Relaxed structures from a DFT study of CH3N(CH)CH3 adsorbed on Al/Ni-terminated NiAl(110)

They can include metastable forms and reference structures, such as a clean host or a free molecule. Learned potentials proposed many of the starting structures, and made any amorphous part.

A slab (Al32C3H7NNi32), relaxed in rev-vdW-DF2 with the first 32 atoms held:
75
Lattice="9.9787 0 0 -3.3262 9.408 0 0 0 25" pbc="T T F"
Ni 0 0 6
Al 2.495 0 6
Ni 4.989 0 6
Al 7.484 0 6
Al -0.832 2.352 6
Ni 1.663 2.352 6
Al 4.158 2.352 6
Ni 6.652 2.352 6
Ni -1.663 4.704 6
Al 0.832 4.704 6
Ni 3.326 4.704 6
Al 5.821 4.704 6
Al -2.495 7.056 6
Ni 0 7.056 6
Al 2.495 7.056 6
Ni 4.989 7.056 6
Al 0.832 1.176 8.037
Ni 3.326 1.176 8.037
Al 5.821 1.176 8.037
Ni 8.316 1.176 8.037
Ni 0 3.528 8.037
Al 2.495 3.528 8.037
Ni 4.989 3.528 8.037
Al 7.484 3.528 8.037
Al -0.832 5.88 8.037
Ni 1.663 5.88 8.037
Al 4.158 5.88 8.037
Ni 6.653 5.88 8.037
Ni -1.663 8.232 8.037
Al 0.832 8.232 8.037
Ni 3.326 8.232 8.037
Al 5.821 8.232 8.037
Al 4.162 2.341 10.043
Ni 3.335 4.702 10.013
Al 5.822 4.694 10.042
Al -2.484 7.06 10.042
Al 2.51 7.065 10.028
Ni 4.99 7.057 10.015
Ni -3.325 9.403 10.018
Al -0.824 9.404 10.045
Ni 1.661 9.404 10.03
Al 4.155 9.396 10.033
Ni 6.673 2.347 10.053
Al -0.824 2.363 10.086
Ni 1.653 2.363 10.052
Al 0.829 4.699 10.08
Ni 8.308 4.707 10.1
Ni 0.007 7.024 10.072
Ni 8.3 1.103 11.942
Ni 1.764 5.929 11.934
Ni 6.644 5.889 11.913
Ni 3.347 1.154 11.974
Ni 4.997 3.5 11.958
Ni -1.642 8.241 11.968
Ni 3.344 8.22 11.975
Al 0.854 1.141 12.131
Ni 0.129 3.467 12.065
Al 2.558 3.519 12.142
Al 5.84 8.214 12.148
Al 5.826 1.153 12.161
Al 4.195 5.865 12.152
Al 0.854 8.226 12.172
Al 7.466 3.498 12.26
Al -0.818 5.917 12.255
C -0.608 4.442 13.62
N 8.105 3.84 14.165
H 8.897 1.89 14.379
H 0.122 4.575 14.438
H 7.101 5.692 14.387
C 8.365 2.636 14.987
C 7.336 4.803 14.99
H 7.412 2.209 15.33
H 6.398 4.335 15.321
H -0.993 2.909 15.858
H 7.938 5.106 15.865

A slab (Al32C3H7NNi32), relaxed in rev-vdW-DF2 with the first 32 atoms held:
75
Lattice="9.9787 0 0 -3.3262 9.408 0 0 0 25" pbc="T T F"
Ni 0 0 6
Al 2.495 0 6
Ni 4.989 0 6
Al 7.484 0 6
Al -0.832 2.352 6
Ni 1.663 2.352 6
Al 4.158 2.352 6
Ni 6.652 2.352 6
Ni -1.663 4.704 6
Al 0.832 4.704 6
Ni 3.326 4.704 6
Al 5.821 4.704 6
Al -2.495 7.056 6
Ni 0 7.056 6
Al 2.495 7.056 6
Ni 4.989 7.056 6
Al 0.832 1.176 8.037
Ni 3.326 1.176 8.037
Al 5.821 1.176 8.037
Ni 8.316 1.176 8.037
Ni 0 3.528 8.037
Al 2.495 3.528 8.037
Ni 4.989 3.528 8.037
Al 7.484 3.528 8.037
Al -0.832 5.88 8.037
Ni 1.663 5.88 8.037
Al 4.158 5.88 8.037
Ni 6.653 5.88 8.037
Ni -1.663 8.232 8.037
Al 0.832 8.232 8.037
Ni 3.326 8.232 8.037
Al 5.821 8.232 8.037
Ni 9.974 0.005 10.028
Ni 6.663 2.356 10.036
Ni -1.652 4.699 10.04
Al 0.829 4.706 10.039
Al 5.821 4.708 10.035
Ni 0.008 7.047 10.039
Ni 4.983 7.059 10.028
Al 7.47 7.066 10.048
Al -0.835 9.407 10.035
Ni 1.663 9.397 10.036
Al 7.48 0.003 10.052
Al 4.175 2.34 10.059
Al -0.819 2.366 10.079
Ni 1.685 2.391 10.081
Ni 3.296 4.67 10.081
Al 2.486 7.039 10.079
Ni 3.328 1.13 11.961
Ni 8.302 1.166 11.978
Ni 5.033 3.542 11.961
Ni 6.617 5.88 11.975
Ni 3.331 8.249 11.978
Ni -1.675 8.266 11.975
Al 0.814 1.19 12.092
Ni 0.04 3.657 12.075
Ni 1.552 5.8 12.075
Al 4.139 5.892 12.091
Al -0.931 5.951 12.097
Al 5.816 1.179 12.167
Al 7.504 3.532 12.159
Al 0.834 8.212 12.159
Al 5.812 8.238 12.163
Al 2.61 3.446 12.337
C 0.94 4.626 13.553
N 2.039 3.852 14.243
H 0.304 5.073 14.343
H 0.831 2.131 14.521
H 3.249 5.572 14.518
C 1.518 2.762 15.099
C 2.892 4.71 15.096
H 2.356 2.155 15.472
H 3.749 4.128 15.463
H 0.959 3.193 15.948
H 2.301 5.088 15.949

A slab (Al32C3H7NNi32), relaxed in rev-vdW-DF2 with the first 32 atoms held:
75
Lattice="9.9787 0 0 -3.3262 9.408 0 0 0 25" pbc="T T F"
Ni 0 0 6
Al 2.495 0 6
Ni 4.989 0 6
Al 7.484 0 6
Al -0.832 2.352 6
Ni 1.663 2.352 6
Al 4.158 2.352 6
Ni 6.652 2.352 6
Ni -1.663 4.704 6
Al 0.832 4.704 6
Ni 3.326 4.704 6
Al 5.821 4.704 6
Al -2.495 7.056 6
Ni 0 7.056 6
Al 2.495 7.056 6
Ni 4.989 7.056 6
Al 0.832 1.176 8.037
Ni 3.326 1.176 8.037
Al 5.821 1.176 8.037
Ni 8.316 1.176 8.037
Ni 0 3.528 8.037
Al 2.495 3.528 8.037
Ni 4.989 3.528 8.037
Al 7.484 3.528 8.037
Al -0.832 5.88 8.037
Ni 1.663 5.88 8.037
Al 4.158 5.88 8.037
Ni 6.653 5.88 8.037
Ni -1.663 8.232 8.037
Al 0.832 8.232 8.037
Ni 3.326 8.232 8.037
Al 5.821 8.232 8.037
Ni 4.983 0.006 10.03
Ni 9.968 -0.001 10.026
Ni 6.655 2.341 10.025
Ni 3.324 4.715 10.026
Ni 0.011 7.057 10.026
Al 2.503 7.067 10.044
Ni 4.998 7.052 10.03
Al 4.147 9.392 10.038
Al 2.49 0.003 10.054
Al -0.82 2.369 10.11
Ni 1.645 2.364 10.059
Al 4.154 2.356 10.054
Ni -1.646 4.691 10.059
Al 0.821 4.689 10.106
Al 5.825 4.701 10.054
Al -2.49 7.054 10.054
Ni 8.265 1.105 11.95
Ni 3.324 1.181 11.979
Ni 4.986 3.529 11.988
Ni 1.703 5.937 11.965
Ni 6.659 5.88 11.979
Ni -1.661 8.23 11.988
Ni 3.325 8.23 11.99
Al 0.835 1.146 12.121
Al 2.517 3.534 12.116
Al 7.454 3.522 12.119
Al -0.832 5.903 12.119
Al 5.809 1.176 12.173
Al 4.174 5.885 12.163
Al 0.831 8.248 12.163
Al 5.825 8.221 12.173
Ni 0.002 3.53 12.277
C -0.184 3.264 14.125
H 1.306 5.38 14.253
H -0.809 2.403 14.413
N 0.25 3.851 15.235
C 1.11 5.026 15.275
H 2.067 4.775 15.76
H 0.619 5.828 15.85
H -0.742 2.461 16.463
C -0.1 3.343 16.562
H 0.815 3.071 17.113
H -0.631 4.121 17.133

A slab (Al32C3H7NNi32), relaxed in rev-vdW-DF2 with the first 32 atoms held:
75
Lattice="9.9787 0 0 -3.3262 9.408 0 0 0 25" pbc="T T F"
Ni 0 0 6
Al 2.495 0 6
Ni 4.989 0 6
Al 7.484 0 6
Al -0.832 2.352 6
Ni 1.663 2.352 6
Al 4.158 2.352 6
Ni 6.652 2.352 6
Ni -1.663 4.704 6
Al 0.832 4.704 6
Ni 3.326 4.704 6
Al 5.821 4.704 6
Al -2.495 7.056 6
Ni 0 7.056 6
Al 2.495 7.056 6
Ni 4.989 7.056 6
Al 0.832 1.176 8.037
Ni 3.326 1.176 8.037
Al 5.821 1.176 8.037
Ni 8.316 1.176 8.037
Ni 0 3.528 8.037
Al 2.495 3.528 8.037
Ni 4.989 3.528 8.037
Al 7.484 3.528 8.037
Al -0.832 5.88 8.037
Ni 1.663 5.88 8.037
Al 4.158 5.88 8.037
Ni 6.653 5.88 8.037
Ni -1.663 8.232 8.037
Al 0.832 8.232 8.037
Ni 3.326 8.232 8.037
Al 5.821 8.232 8.037
Ni 9.973 0.008 10.03
Ni 1.666 2.342 10.027
Ni -1.666 4.714 10.027
Al -2.487 7.067 10.045
Ni 0.007 7.051 10.031
Ni 5.002 7.058 10.025
Al -0.843 9.392 10.038
Ni 1.652 9.407 10.025
Al 7.48 0.004 10.054
Al 4.169 2.369 10.11
Ni 6.635 2.366 10.06
Al 9.143 2.357 10.054
Al 0.836 4.701 10.055
Ni 3.342 4.69 10.057
Al 5.81 4.688 10.106
Al 2.498 7.054 10.053
Ni 3.277 1.103 11.95
Ni 8.313 1.184 11.979
Ni -0.004 3.529 11.989
Ni 1.667 5.879 11.979
Ni 6.691 5.938 11.966
Ni -1.665 8.231 11.99
Ni 3.328 8.23 11.987
Al 5.826 1.145 12.115
Al 2.466 3.522 12.125
Al 7.503 3.538 12.128
Al 4.153 5.905 12.107
Al 0.82 1.177 12.172
Al -0.819 5.884 12.165
Al 0.836 8.22 12.173
Al 5.82 8.251 12.161
Ni 4.987 3.531 12.277
C 4.774 3.273 14.124
H 6.268 5.396 14.279
H 4.226 2.362 14.412
N 5.103 3.929 15.232
C 5.824 5.194 15.265
H 5.136 6.018 15.521
H 6.619 5.146 16.024
H 4.149 2.51 16.458
C 4.696 3.454 16.556
H 4.048 4.202 17.038
H 5.584 3.302 17.19

A slab (Al32C3H7NNi32), relaxed in rev-vdW-DF2 with the first 32 atoms held:
75
Lattice="9.9787 0 0 -3.3262 9.408 0 0 0 25" pbc="T T F"
Ni 0 0 6
Al 2.495 0 6
Ni 4.989 0 6
Al 7.484 0 6
Al -0.832 2.352 6
Ni 1.663 2.352 6
Al 4.158 2.352 6
Ni 6.652 2.352 6
Ni -1.663 4.704 6
Al 0.832 4.704 6
Ni 3.326 4.704 6
Al 5.821 4.704 6
Al -2.495 7.056 6
Ni 0 7.056 6
Al 2.495 7.056 6
Ni 4.989 7.056 6
Al 0.832 1.176 8.037
Ni 3.326 1.176 8.037
Al 5.821 1.176 8.037
Ni 8.316 1.176 8.037
Ni 0 3.528 8.037
Al 2.495 3.528 8.037
Ni 4.989 3.528 8.037
Al 7.484 3.528 8.037
Al -0.832 5.88 8.037
Ni 1.663 5.88 8.037
Al 4.158 5.88 8.037
Ni 6.653 5.88 8.037
Ni -1.663 8.232 8.037
Al 0.832 8.232 8.037
Ni 3.326 8.232 8.037
Al 5.821 8.232 8.037
Ni 1.661 2.363 10.025
Ni -1.652 4.705 10.026
Al 0.843 4.72 10.038
Ni 3.333 4.698 10.03
Al 2.487 7.044 10.044
Ni -0.008 7.06 10.03
Ni 4.978 7.055 10.026
Ni 1.666 9.396 10.026
Al 2.49 0.003 10.054
Al 7.495 0.015 10.106
Ni 9.961 0.013 10.059
Al 4.162 2.348 10.054
Ni 6.671 2.34 10.059
Al 9.135 2.335 10.11
Al 5.825 4.701 10.054
Al 7.479 7.058 10.054
Ni 0.051 3.6 11.95
Ni 3.329 1.175 11.988
Ni 4.992 3.523 11.979
Ni 1.665 5.882 11.99
Ni 6.651 5.882 11.988
Ni -1.669 8.232 11.979
Ni 3.286 8.175 11.965
Al 0.862 1.182 12.119
Al 5.798 1.17 12.116
Al 7.48 3.558 12.121
Al 5.822 8.209 12.119
Al 2.507 3.528 12.173
Al -0.836 5.891 12.173
Al 4.159 5.864 12.163
Al 0.816 8.227 12.163
Ni 8.314 1.174 12.276
C 8.501 1.444 14.124
H 3.688 8.734 14.255
H 9.124 2.305 14.411
N 8.066 0.858 15.235
C 3.882 9.09 15.276
H 2.924 9.341 15.76
H 4.373 8.289 15.853
H 9.056 2.251 16.461
C 8.414 1.369 16.562
H 8.943 0.593 17.136
H 7.498 1.643 17.109
